Relaxed surfaces of NaB6 (Pm-3m)

Miller indices refer to the conventional cell with roughly a = 4.2 Å. A slab's termination, or an adsorbate's site, needn't be the most stable one. Unless it was free, the lattice is the bulk crystal's, which may come from another functional.

A (111) slab (24 B and 4 Na atoms), relaxed in RPBE:
28
Lattice="5.9304 0 0 2.9652 5.1359 0 0 0 23.0416" pbc="T T F"
B 5.924 0.963 7.465
B 3.927 4.889 7.686
B 7.921 4.889 7.686
Na 2.959 1.791 7.996
B 5.924 2.41 8.319
B 5.02 3.892 8.326
B 6.829 3.892 8.326
B 5.035 2.891 9.803
B 6.813 2.891 9.803
B 5.924 4.453 9.786
Na 5.924 0.007 10.471
B 2.959 0.682 10.77
B 2.069 2.221 10.781
B 3.849 2.221 10.781
B 2.069 1.183 12.237
B 3.849 1.183 12.237
B 2.959 2.722 12.248
Na 5.924 3.398 12.546
B 0.883 0.514 13.214
B 5.035 0.514 13.214
B 2.959 4.087 13.232
B 5.924 0.995 14.699
B 3.863 4.648 14.691
B 7.985 4.648 14.691
Na 2.959 1.613 15.022
B 4.956 3.651 15.332
B 6.893 3.651 15.332
B 5.924 2.442 15.553

A (111) slab with N added as an adsorbate (72 B, 1 N and 12 Na atoms), relaxed in RPBE with the first 42 atoms held:
85
Lattice="8.8957 5.1359 0 0 10.2718 0 0 0 23.0416" pbc="T T F"
B 2.959 6.098 6.215
B 8.89 6.098 6.215
B 5.924 11.234 6.215
B 1.991 4.889 6.436
B 3.927 4.889 6.436
B 7.921 4.889 6.436
B 0.962 10.025 6.436
B 4.956 10.025 6.436
B 6.893 10.025 6.436
Na 2.959 1.791 6.746
Na 5.924 6.927 6.746
Na 8.89 12.063 6.746
B 0.898 3.892 7.076
B 5.02 3.892 7.076
B 2.959 7.546 7.069
B 8.89 7.546 7.069
B 2.055 9.028 7.076
B 3.863 9.028 7.076
B 7.985 9.028 7.076
B 5.924 12.682 7.069
B 6.829 14.164 7.076
B 5.924 4.453 8.536
B 2.959 9.589 8.536
B 8.89 9.589 8.536
B 0.883 2.891 8.553
B 2.07 8.026 8.553
B 3.848 8.026 8.553
B 8 8.026 8.553
B 5.035 13.162 8.553
B 6.813 13.162 8.553
Na 2.959 5.143 9.221
Na 8.89 5.143 9.221
Na 5.924 10.279 9.221
B 2.069 2.221 9.531
B 3.849 2.221 9.531
B 5.924 5.818 9.52
B 0.884 7.357 9.531
B 5.035 7.357 9.531
B 6.814 7.357 9.531
B 2.959 10.954 9.52
B 8.89 10.954 9.52
B 8 12.493 9.531
B 2.956 2.728 10.995
B 0.895 6.33 10.971
B 5.049 6.316 11.002
B 6.815 6.316 10.988
B 5.937 7.864 10.98
B 2.068 11.459 10.965
B 3.846 11.459 10.989
B 8 11.478 11.004
B 8.891 13 10.994
Na 5.895 3.412 11.241
Na 2.959 8.534 11.287
Na 8.89 8.546 11.288
B 0.893 0.515 11.944
B 2.077 5.66 11.944
B 2.93 4.098 11.984
B 3.872 5.634 12.012
B 8.009 5.644 11.974
B 0.02 9.23 11.983
B 5.935 9.234 11.958
B 5.026 10.769 11.976
B 6.807 10.812 12.008
B 0.06 1.026 13.436
B 2.011 4.662 13.415
B 2.929 6.156 13.436
B 5.008 9.712 13.412
B 0.952 9.807 13.419
B 6.817 9.751 13.445
B 8.093 14.942 13.446
B 3.768 4.645 13.496
B 5.877 11.189 13.522
Na 0.101 6.71 13.653
Na 5.901 6.85 13.68
Na 2.868 11.899 13.652
B 0.925 3.675 14.073
B 3.898 8.742 14.075
B 1.998 8.791 14.112
B 7.904 8.759 14.104
B 8.888 7.579 14.332
B 4.697 3.654 14.389
B 2.914 7.562 14.366
B 5.497 12.497 14.411
B 7.065 14.327 14.462
N 6.028 13.726 15.089

A (111) slab (72 B and 12 Na atoms), relaxed in RPBE with the first 42 atoms held:
84
Lattice="8.8957 5.1359 0 0 10.2718 0 0 0 23.0416" pbc="T T F"
B 2.959 6.098 6.215
B 8.89 6.098 6.215
B 5.924 11.234 6.215
B 1.991 4.889 6.436
B 3.927 4.889 6.436
B 7.921 4.889 6.436
B 0.962 10.025 6.436
B 4.956 10.025 6.436
B 6.893 10.025 6.436
Na 2.959 1.791 6.746
Na 5.924 6.927 6.746
Na 8.89 12.063 6.746
B 0.898 3.892 7.076
B 5.02 3.892 7.076
B 2.959 7.546 7.069
B 8.89 7.546 7.069
B 2.055 9.028 7.076
B 3.863 9.028 7.076
B 7.985 9.028 7.076
B 5.924 12.682 7.069
B 6.829 14.164 7.076
B 5.924 4.453 8.536
B 2.959 9.589 8.536
B 8.89 9.589 8.536
B 0.883 2.891 8.553
B 2.07 8.026 8.553
B 3.848 8.026 8.553
B 8 8.026 8.553
B 5.035 13.162 8.553
B 6.813 13.162 8.553
Na 2.959 5.143 9.221
Na 8.89 5.143 9.221
Na 5.924 10.279 9.221
B 2.069 2.221 9.531
B 3.849 2.221 9.531
B 5.924 5.818 9.52
B 0.884 7.357 9.531
B 5.035 7.357 9.531
B 6.814 7.357 9.531
B 2.959 10.954 9.52
B 8.89 10.954 9.52
B 8 12.493 9.531
B 2.959 2.723 10.996
B 0.886 6.32 10.983
B 5.034 6.318 10.985
B 6.816 6.319 10.984
B 5.924 7.859 10.997
B 2.068 11.455 10.985
B 3.851 11.455 10.984
B 8 11.455 10.985
B 8.891 12.995 10.995
Na 2.968 8.533 11.297
Na 8.882 8.535 11.295
Na 5.919 13.669 11.296
B 0.885 0.513 11.965
B 2.958 4.086 11.985
B 8.001 5.65 11.964
B 2.07 5.651 11.962
B 3.849 5.65 11.966
B 5.925 9.222 11.986
B 5.035 10.788 11.964
B 6.814 10.788 11.965
B 8.89 14.357 11.984
B 2.05 4.649 13.437
B 3.861 4.649 13.441
B 7.984 4.645 13.437
B 2.957 6.133 13.447
B 8.889 6.13 13.448
B 0.898 9.782 13.44
B 5.019 9.788 13.44
B 6.83 9.789 13.442
B 5.922 11.273 13.446
Na 5.926 6.754 13.772
Na 2.952 11.887 13.773
Na 8.888 11.881 13.772
B 0.956 3.654 14.076
B 4.949 3.652 14.088
B 1.993 8.789 14.081
B 3.932 8.79 14.084
B 7.915 8.791 14.087
B 6.887 13.924 14.08
B 2.964 7.579 14.3
B 8.882 7.579 14.298
B 5.918 12.715 14.306
